Relaxed surfaces of EuNi2Ga3 (Cmcm)

Miller indices refer to the conventional cell with roughly a = 10.0 Å, b = 7.8 Å, c = 5.1 Å. A slab's termination, or an adsorbate's site, needn't be the most stable one. Unless it was free, the lattice is the bulk crystal's, which may come from another functional.

A (100) slab (4 Eu, 12 Ga and 8 Ni atoms, net moment 0.2 μB), relaxed in RPBE with the first 12 atoms held:
24
Lattice="5.2203 0 0 0 7.9456 0 0 0 23.6538" pbc="T T F"
Eu 1.305 1.252 10.862
Ga 3.915 3.515 10.862
Ga 1.305 4.43 10.862
Eu 3.915 6.694 10.862
Ga 3.915 1.747 12.792
Ga 1.305 6.198 12.792
Ni 0 3.973 12.942
Ni 2.61 3.973 12.942
Ni 0 0 13.844
Ni 2.61 0 13.844
Ga 1.305 2.225 13.993
Ga 3.915 5.72 13.993
Ga 1.305 2.096 7.808
Ga 3.915 5.849 7.808
Ni 0 0 8.214
Ni 2.61 0 8.214
Ga 3.915 1.94 8.54
Ga 1.305 6.006 8.54
Ni 0 3.973 8.81
Ni 2.61 3.973 8.81
Eu 3.915 2.546 15.831
Eu 1.305 5.4 15.831
Ga 1.305 0.637 16.075
Ga 3.915 7.308 16.075

A (100) slab (4 Eu, 12 Ga and 8 Ni atoms, net moment 0.2 μB), relaxed in RPBE with the first 12 atoms held:
24
Lattice="5.2203 0 0 0 7.9456 0 0 0 23.6538" pbc="T T F"
Ga 1.305 0.637 6.329
Ga 3.915 7.308 6.329
Eu 3.915 2.546 6.572
Eu 1.305 5.4 6.572
Ga 1.305 2.225 8.411
Ga 3.915 5.72 8.411
Ni 0 0 8.56
Ni 2.61 0 8.56
Ni 0 3.973 9.462
Ni 2.61 3.973 9.462
Ga 3.915 1.747 9.612
Ga 1.305 6.198 9.612
Eu 1.305 1.256 11.508
Eu 3.915 6.69 11.508
Ga 3.915 3.468 11.557
Ga 1.305 4.478 11.557
Ni 0 3.973 13.596
Ni 2.61 3.973 13.596
Ga 3.915 1.942 13.889
Ga 1.305 6.003 13.889
Ni 0 0 14.183
Ni 2.61 0 14.183
Ga 1.305 2.091 14.581
Ga 3.915 5.854 14.581

A (100) slab with C added as an adsorbate (1 C, 4 Eu, 12 Ga and 8 Ni atoms, net moment 0.5 μB), relaxed in RPBE with the first 12 atoms held:
25
Lattice="5.2203 0 0 0 7.9456 0 0 0 23.6538" pbc="T T F"
Ga 1.305 2.096 6.558
Ga 3.915 5.849 6.558
Ni 0 0 6.964
Ni 2.61 0 6.964
Ga 3.915 1.94 7.29
Ga 1.305 6.006 7.29
Ni 0 3.973 7.56
Ni 2.61 3.973 7.56
Eu 1.305 1.252 9.612
Ga 3.915 3.515 9.612
Ga 1.305 4.43 9.612
Eu 3.915 6.694 9.612
Ga 3.915 1.737 11.569
Ga 1.305 6.208 11.57
Ni 2.613 3.966 11.652
Ni 5.218 3.966 11.652
Ni 0.007 0.001 12.644
Ni 2.604 0.001 12.644
Ga 1.305 2.259 12.772
Ga 3.915 5.712 12.792
Eu 3.915 2.886 14.591
Eu 1.305 5.497 14.751
Ga 1.305 0.756 14.863
C 3.915 5.428 14.879
Ga 3.915 7.484 14.861

A (100) slab with O added as an adsorbate (4 Eu, 12 Ga, 8 Ni and 1 O atoms, net moment 0.1 μB), relaxed in RPBE with the first 12 atoms held:
25
Lattice="5.2203 0 0 0 7.9456 0 0 0 23.6538" pbc="T T F"
Ga 1.305 2.096 6.558
Ga 3.915 5.849 6.558
Ni 0 0 6.964
Ni 2.61 0 6.964
Ga 3.915 1.94 7.29
Ga 1.305 6.006 7.29
Ni 0 3.973 7.56
Ni 2.61 3.973 7.56
Eu 1.305 1.252 9.612
Ga 3.915 3.515 9.612
Ga 1.305 4.43 9.612
Eu 3.915 6.694 9.612
Ga 3.915 1.721 11.537
Ga 1.305 6.203 11.54
Ni 0.002 3.968 11.692
Ni 2.609 3.968 11.691
Ga 3.915 5.765 12.711
Ni 0.017 7.93 12.657
Ni 2.593 7.93 12.657
Ga 1.305 2.211 12.767
Eu 3.915 2.965 14.538
Eu 1.305 5.587 14.664
Ga 3.915 7.665 14.771
O 3.916 5.323 14.877
Ga 1.305 0.853 15.013

A (100) slab (4 Eu, 12 Ga and 8 Ni atoms, net moment 0.1 μB), relaxed in RPBE with the first 12 atoms held:
24
Lattice="5.2203 0 0 0 7.9456 0 0 0 23.6538" pbc="T T F"
Ga 1.305 2.096 6.558
Ga 3.915 5.849 6.558
Ni 0 0 6.964
Ni 2.61 0 6.964
Ga 3.915 1.94 7.29
Ga 1.305 6.006 7.29
Ni 0 3.973 7.56
Ni 2.61 3.973 7.56
Eu 1.305 1.252 9.612
Ga 3.915 3.515 9.612
Ga 1.305 4.43 9.612
Eu 3.915 6.694 9.612
Ga 3.915 1.692 11.477
Ga 1.305 6.264 11.48
Ni 2.611 3.983 11.691
Ni 5.219 3.983 11.691
Ni 0.002 0.009 12.661
Ni 2.608 0.008 12.661
Ga 1.305 2.222 12.741
Ga 3.915 5.743 12.748
Eu 3.915 2.558 14.535
Eu 1.305 5.428 14.546
Ga 1.305 0.67 14.868
Ga 3.915 7.317 14.863
